Relaxed structures: Fm-3m LiF(100) on P63/mmc Al5C3N(0001)

6 cells of LiF(100) on 5 of Al5C3N(0001), with [01-1] along [1-100]; the film is strained by +2.6% and −1.3% in the plane and −0.2% along its normal. The learned potential PET-MAD placed the film on the substrate, for up to three pairs of terminations. DFT then relaxed up to 6 Å on each side of the interface, with the rest of the substrate held and the rest of the film rigid, and the same atoms of each slab alone.

The interface (50 Al, 30 C, 54 F, 54 Li and 10 N atoms), relaxed in r2SCAN+rVV10:
198
Lattice="0 5.7543 0 -8.3056 -2.8772 0 0 0 50.4" pbc="T T F"
N -6.642 -0.003 6.641
N -3.32 -0.003 6.641
N -8.303 2.874 6.641
N -4.981 2.874 6.641
N -1.659 2.874 6.641
Al -6.643 -1.921 6.78
Al -8.304 0.956 6.78
Al -4.982 0.956 6.78
Al -1.66 0.956 6.78
Al -3.321 3.833 6.78
Al -6.643 -0.004 8.671
Al -3.321 -0.004 8.671
Al -8.304 2.873 8.671
Al -4.982 2.873 8.671
Al -1.66 2.873 8.671
C -6.642 -1.922 8.991
C -8.303 0.955 8.991
C -4.981 0.955 8.991
C -1.659 0.955 8.991
C -3.32 3.833 8.991
Al -6.644 -1.918 10.903
Al -4.983 0.959 10.903
Al -1.661 0.959 10.903
Al -3.322 3.836 10.903
Al 0 3.836 10.903
C -6.644 0 11.893
C -3.322 0 11.893
C 0 0 11.893
C -4.983 2.877 11.893
C -1.661 2.877 11.893
Al -4.983 -0.959 12.884
Al -6.644 1.918 12.884
Al -3.322 1.918 12.884
Al 0 1.918 12.884
Al -1.661 4.795 12.884
C -4.983 -0.959 14.8
C -6.644 1.918 14.8
C -3.322 1.918 14.8
C 0 1.918 14.8
C -1.661 4.795 14.8
Al -6.644 0 15.092
Al -3.322 0 15.092
Al 0 0 15.092
Al -4.983 2.877 15.092
Al -1.661 2.877 15.092
Al -4.983 -0.959 17.082
N -6.644 0 17.082
N -3.322 0 17.082
N 0 0 17.082
Al -6.644 1.918 17.082
Al -3.322 1.918 17.082
Al 0 1.918 17.082
N -4.983 2.877 17.082
N -1.661 2.877 17.082
Al -1.661 4.795 17.082
Al -6.644 0 19.072
Al -3.322 0 19.072
Al 0 0 19.072
Al -4.983 2.877 19.072
Al -1.661 2.877 19.072
C -4.983 -0.959 19.364
C -6.644 1.918 19.364
C -3.322 1.918 19.364
C 0 1.918 19.364
C -1.661 4.795 19.364
Al -8.296 -0.96 21.278
Al -4.972 -0.956 21.282
Al -6.657 1.921 21.282
Al -3.332 1.917 21.278
Al -1.661 4.794 21.283
C -8.3 -2.875 22.286
C -6.651 0.001 22.269
C -3.328 0.002 22.286
C -4.977 2.878 22.269
C -1.662 2.88 22.256
Al -6.604 -1.906 23.276
Al -5.025 0.971 23.276
Al -1.661 0.989 23.253
Al -3.303 3.808 23.285
Al -0.02 3.808 23.285
C -6.614 -1.929 25.213
C -5.015 0.949 25.213
C -1.661 0.953 25.179
C -3.302 3.827 25.22
C -0.022 3.827 25.22
Al -3.337 -0.01 25.328
Al -8.292 2.867 25.329
Al -6.682 -0.02 25.493
Al -4.947 2.857 25.494
Al -1.662 2.848 25.574
F -1.665 2.709 27.632
F -7.113 -0.16 27.782
F -4.524 2.717 27.781
Li -0.223 4.15 27.758
Li -3.108 4.15 27.758
Li -5.902 -1.646 27.879
Li -5.736 1.231 27.879
Li -3.018 1.184 27.933
Li -0.316 1.183 27.934
F -4.384 -0.193 27.989
F -1.667 -0.221 28.005
F -7.255 2.684 27.988
F -5.833 -1.626 29.895
Li -7.192 -0.173 29.902
Li -4.428 -0.21 29.882
Li -1.668 -0.234 29.879
F -5.807 1.252 29.895
F -3.039 1.297 29.87
F -0.295 1.296 29.87
Li -7.213 2.668 29.882
Li -4.448 2.703 29.902
Li -1.667 2.713 29.932
F -3.053 4.082 29.89
F -0.281 4.083 29.891
Li -5.826 -1.626 31.874
F -7.201 -0.188 31.879
F -4.427 -0.188 31.872
F -1.668 -0.189 31.864
Li -5.817 1.251 31.874
Li -3.052 1.251 31.871
Li -0.285 1.251 31.871
F -7.214 2.689 31.872
F -4.44 2.689 31.88
F -1.668 2.688 31.891
Li -3.057 4.124 31.88
Li -0.281 4.125 31.88
F -5.821 -1.626 33.858
Li -7.206 -0.187 33.858
Li -4.437 -0.187 33.858
Li -1.669 -0.187 33.858
F -5.821 1.251 33.858
F -3.053 1.251 33.858
F -0.284 1.251 33.858
Li -7.206 2.69 33.858
Li -4.437 2.69 33.858
Li -1.669 2.69 33.858
F -3.053 4.128 33.858
F -0.284 4.128 33.858
Li -5.821 -1.626 35.836
F -7.206 -0.187 35.836
F -4.437 -0.187 35.836
F -1.669 -0.187 35.836
Li -5.821 1.251 35.836
Li -3.053 1.251 35.836
Li -0.284 1.251 35.836
F -7.206 2.69 35.836
F -4.437 2.69 35.836
F -1.669 2.69 35.836
Li -3.053 4.128 35.836
Li -0.284 4.128 35.836
F -5.821 -1.626 37.815
Li -7.206 -0.187 37.815
Li -4.437 -0.187 37.815
Li -1.669 -0.187 37.815
F -5.821 1.251 37.815
F -3.053 1.251 37.815
F -0.284 1.251 37.815
Li -7.206 2.69 37.815
Li -4.437 2.69 37.815
Li -1.669 2.69 37.815
F -3.053 4.128 37.815
F -0.284 4.128 37.815
Li -5.821 -1.626 39.793
F -7.206 -0.187 39.793
F -4.437 -0.187 39.793
F -1.669 -0.187 39.793
Li -5.821 1.251 39.793
Li -3.053 1.251 39.793
Li -0.284 1.251 39.793
F -7.206 2.69 39.793
F -4.437 2.69 39.793
F -1.669 2.69 39.793
Li -3.053 4.128 39.793
Li -0.284 4.128 39.793
F -5.819 -1.627 41.775
Li -7.201 -0.185 41.785
Li -4.432 -0.185 41.785
Li -1.663 -0.185 41.785
F -5.819 1.25 41.775
F -3.05 1.25 41.775
F -0.281 1.25 41.775
Li -7.201 2.692 41.785
Li -4.432 2.692 41.785
Li -1.663 2.692 41.785
F -3.05 4.128 41.775
F -0.281 4.128 41.775
Li -5.819 -1.628 43.713
Li -5.819 1.25 43.713
Li -3.051 1.25 43.713
Li -0.282 1.25 43.713
Li -3.051 4.127 43.713
Li -0.282 4.127 43.713
F -7.201 -0.188 43.794
F -4.433 -0.188 43.794
F -1.664 -0.188 43.794
F -7.201 2.689 43.794
F -4.433 2.689 43.794
F -1.664 2.689 43.794

The strained slab of Fm-3m LiF(100) alone (54 F and 54 Li atoms), relaxed in r2SCAN+rVV10:
108
Lattice="0 5.7543 0 -8.3056 -2.8772 0 0 0 30.24" pbc="T T F"
Li -5.815 -1.614 7.236
F -7.198 -0.174 7.178
F -4.429 -0.175 7.177
F -1.66 -0.175 7.178
Li -5.815 1.264 7.237
Li -3.047 1.262 7.237
Li -0.279 1.262 7.238
F -7.198 2.702 7.177
F -4.429 2.702 7.177
F -1.661 2.702 7.178
Li -3.046 4.138 7.238
Li -0.278 4.14 7.236
F -5.814 -1.614 9.181
Li -7.2 -0.174 9.168
Li -4.431 -0.175 9.169
Li -1.662 -0.175 9.169
F -5.814 1.264 9.182
F -3.045 1.264 9.182
F -0.277 1.264 9.181
Li -7.2 2.702 9.169
Li -4.432 2.702 9.17
Li -1.663 2.702 9.171
F -3.045 4.141 9.182
F -0.277 4.141 9.182
Li -5.817 -1.614 11.162
F -7.199 -0.174 11.161
F -4.431 -0.174 11.161
F -1.662 -0.174 11.161
Li -5.816 1.263 11.161
Li -3.048 1.264 11.162
Li -0.279 1.263 11.162
F -7.199 2.703 11.161
F -4.431 2.703 11.161
F -1.662 2.703 11.161
Li -3.05 4.142 11.162
Li -0.28 4.142 11.161
F -5.816 -1.612 13.144
Li -7.2 -0.173 13.144
Li -4.432 -0.173 13.144
Li -1.663 -0.173 13.144
F -5.816 1.265 13.144
F -3.048 1.265 13.144
F -0.279 1.265 13.144
Li -7.2 2.704 13.144
Li -4.432 2.704 13.144
Li -1.663 2.704 13.144
F -3.048 4.142 13.144
F -0.279 4.142 13.144
Li -5.816 -1.612 15.122
F -7.2 -0.173 15.122
F -4.432 -0.173 15.122
F -1.663 -0.173 15.122
Li -5.816 1.265 15.122
Li -3.048 1.265 15.122
Li -0.279 1.265 15.122
F -7.2 2.704 15.122
F -4.432 2.704 15.122
F -1.663 2.704 15.122
Li -3.048 4.142 15.122
Li -0.279 4.142 15.122
F -5.816 -1.612 17.1
Li -7.2 -0.173 17.1
Li -4.432 -0.173 17.1
Li -1.663 -0.173 17.1
F -5.816 1.265 17.1
F -3.048 1.265 17.1
F -0.279 1.265 17.1
Li -7.2 2.704 17.1
Li -4.432 2.704 17.1
Li -1.663 2.704 17.1
F -3.048 4.142 17.1
F -0.279 4.142 17.1
Li -5.816 -1.612 19.079
F -7.2 -0.173 19.079
F -4.432 -0.173 19.079
F -1.663 -0.173 19.079
Li -5.816 1.265 19.079
Li -3.048 1.265 19.079
Li -0.279 1.265 19.079
F -7.2 2.704 19.079
F -4.432 2.704 19.079
F -1.663 2.704 19.079
Li -3.048 4.142 19.079
Li -0.279 4.142 19.079
F -5.813 -1.613 21.06
Li -7.196 -0.171 21.071
Li -4.427 -0.171 21.071
Li -1.658 -0.171 21.071
F -5.813 1.264 21.06
F -3.045 1.264 21.06
F -0.276 1.264 21.06
Li -7.196 2.706 21.071
Li -4.427 2.706 21.071
Li -1.658 2.706 21.071
F -3.045 4.142 21.06
F -0.276 4.142 21.06
Li -5.814 -1.614 22.998
Li -5.814 1.263 22.998
Li -3.046 1.263 22.998
Li -0.277 1.264 22.998
Li -3.046 4.141 22.998
Li -0.277 4.141 22.998
F -7.196 -0.174 23.08
F -4.427 -0.174 23.08
F -1.659 -0.174 23.08
F -7.196 2.703 23.08
F -4.427 2.703 23.08
F -1.659 2.703 23.08

The interface (50 Al, 30 C, 54 F, 54 Li and 10 N atoms), relaxed in r2SCAN+rVV10:
198
Lattice="0 5.7543 0 -8.3056 -2.8772 0 0 0 50.4" pbc="T T F"
Al -6.645 -0.001 6.601
Al -3.323 -0.001 6.601
Al -4.984 2.876 6.601
Al -1.662 2.876 6.601
Al -0.001 5.753 6.601
C -4.984 -0.96 6.844
C -6.645 1.917 6.844
C -3.323 1.917 6.844
C -0.001 1.917 6.844
C -1.662 4.794 6.844
Al -8.302 -0.961 8.786
Al -4.98 -0.961 8.786
Al -6.641 1.916 8.786
Al -3.319 1.916 8.786
Al -1.658 4.793 8.786
C -6.644 -0.002 9.793
C -3.321 -0.002 9.793
C -4.983 2.875 9.793
C -1.66 2.875 9.793
C 0.001 5.753 9.793
Al -6.644 -1.919 10.778
Al -4.983 0.958 10.778
Al -1.661 0.958 10.778
Al -3.322 3.835 10.778
Al 0 3.835 10.778
C -6.644 -1.918 12.691
C -4.983 0.959 12.691
C -1.661 0.959 12.691
C -3.322 3.836 12.691
C 0 3.836 12.691
Al -6.644 0 12.983
Al -3.322 0 12.983
Al 0 0 12.983
Al -4.983 2.877 12.983
Al -1.661 2.877 12.983
Al -6.644 -1.918 14.974
N -6.644 0 14.974
N -3.322 0 14.974
N 0 0 14.974
Al -4.983 0.959 14.974
Al -1.661 0.959 14.974
N -4.983 2.877 14.974
N -1.661 2.877 14.974
Al -3.322 3.836 14.974
Al 0 3.836 14.974
Al -6.644 0 16.964
Al -3.322 0 16.964
Al 0 0 16.964
Al -4.983 2.877 16.964
Al -1.661 2.877 16.964
C -6.644 -1.918 17.256
C -4.983 0.959 17.256
C -1.661 0.959 17.256
C -3.322 3.836 17.256
C 0 3.836 17.256
Al -6.644 -1.918 19.172
Al -4.983 0.959 19.172
Al -1.661 0.959 19.172
Al -3.322 3.836 19.172
Al 0 3.836 19.172
C -6.644 0 20.163
C -3.322 0 20.163
C 0 0 20.163
C -4.983 2.877 20.163
C -1.661 2.877 20.163
Al -4.975 -0.956 21.145
Al -1.67 4.798 21.145
Al -8.299 -0.959 21.168
Al -6.651 1.918 21.168
Al -3.322 1.913 21.169
C -4.971 -0.955 23.045
C -1.675 4.799 23.046
C -8.292 -0.958 23.093
C -6.659 1.919 23.093
C -3.322 1.915 23.09
Al -6.6 -0.015 23.394
Al -3.323 -0.032 23.41
Al -0.045 -0.015 23.394
Al -4.993 2.91 23.385
Al -1.651 2.91 23.385
Al -8.29 -0.965 25.214
Al -6.661 1.912 25.212
Al -3.322 1.913 25.172
N -6.627 0.005 25.439
N -3.324 0.019 25.44
N -0.02 0.005 25.439
N -4.994 2.866 25.401
N -1.65 2.866 25.402
Al -4.967 -0.976 25.492
Al -1.68 4.778 25.491
F -4.79 -1.135 27.556
F -1.866 4.62 27.557
Li -3.329 0.301 27.709
Li -6.213 0.255 27.78
Li -0.448 0.255 27.787
F -7.526 -1.19 27.933
F -7.44 1.686 27.935
Li -3.333 3.041 27.892
Li -6.06 3.077 27.891
Li -0.603 3.077 27.888
F -4.697 1.665 27.966
F -1.967 1.666 27.966
Li -7.492 -1.194 29.843
F -3.331 0.192 29.831
Li -4.718 1.647 29.838
Li -1.945 1.65 29.838
Li -7.475 1.681 29.843
F -3.331 3.192 29.805
Li -4.725 -1.166 29.896
F -6.095 0.22 29.863
F -0.566 0.221 29.862
F -6.07 3.152 29.85
F -0.592 3.151 29.85
Li -1.936 4.588 29.895
F -7.491 -1.192 31.831
F -4.713 -1.192 31.844
Li -6.106 0.245 31.83
Li -3.331 0.246 31.834
Li -0.556 0.247 31.83
F -7.476 1.685 31.831
F -4.705 1.685 31.818
F -1.957 1.685 31.818
Li -6.098 3.123 31.826
Li -3.331 3.125 31.825
Li -0.563 3.125 31.826
F -1.948 4.563 31.844
Li -7.484 -1.192 33.809
Li -4.715 -1.192 33.809
F -6.099 0.247 33.809
F -3.331 0.247 33.809
F -0.562 0.247 33.809
Li -7.484 1.685 33.809
Li -4.715 1.685 33.809
Li -1.946 1.685 33.809
F -6.099 3.124 33.809
F -3.331 3.124 33.809
F -0.562 3.124 33.809
Li -1.946 4.562 33.809
F -7.484 -1.192 35.787
F -4.715 -1.192 35.787
Li -6.099 0.247 35.787
Li -3.331 0.247 35.787
Li -0.562 0.247 35.787
F -7.484 1.685 35.787
F -4.715 1.685 35.787
F -1.946 1.685 35.787
Li -6.099 3.124 35.787
Li -3.331 3.124 35.787
Li -0.562 3.124 35.787
F -1.946 4.562 35.787
Li -7.484 -1.192 37.766
Li -4.715 -1.192 37.766
F -6.099 0.247 37.766
F -3.331 0.247 37.766
F -0.562 0.247 37.766
Li -7.484 1.685 37.766
Li -4.715 1.685 37.766
Li -1.946 1.685 37.766
F -6.099 3.124 37.766
F -3.331 3.124 37.766
F -0.562 3.124 37.766
Li -1.946 4.562 37.766
F -7.484 -1.192 39.744
F -4.715 -1.192 39.744
Li -6.099 0.247 39.744
Li -3.331 0.247 39.744
Li -0.562 0.247 39.744
F -7.484 1.685 39.744
F -4.715 1.685 39.744
F -1.946 1.685 39.744
Li -6.099 3.124 39.744
Li -3.331 3.124 39.744
Li -0.562 3.124 39.744
F -1.946 4.562 39.744
Li -7.479 -1.19 41.736
Li -4.71 -1.19 41.736
F -6.097 0.246 41.726
F -3.328 0.246 41.726
F -0.559 0.246 41.726
Li -7.479 1.687 41.736
Li -4.71 1.687 41.736
Li -1.942 1.687 41.736
F -6.097 3.123 41.726
F -3.328 3.123 41.726
F -0.559 3.123 41.726
Li -1.942 4.564 41.736
F -7.479 -1.192 43.745
F -4.711 -1.193 43.745
Li -6.097 0.245 43.664
Li -3.329 0.245 43.664
Li -0.56 0.245 43.664
F -7.479 1.685 43.745
F -4.711 1.685 43.745
F -1.942 1.685 43.745
Li -6.097 3.122 43.664
Li -3.329 3.122 43.664
Li -0.56 3.122 43.664
F -1.942 4.562 43.745
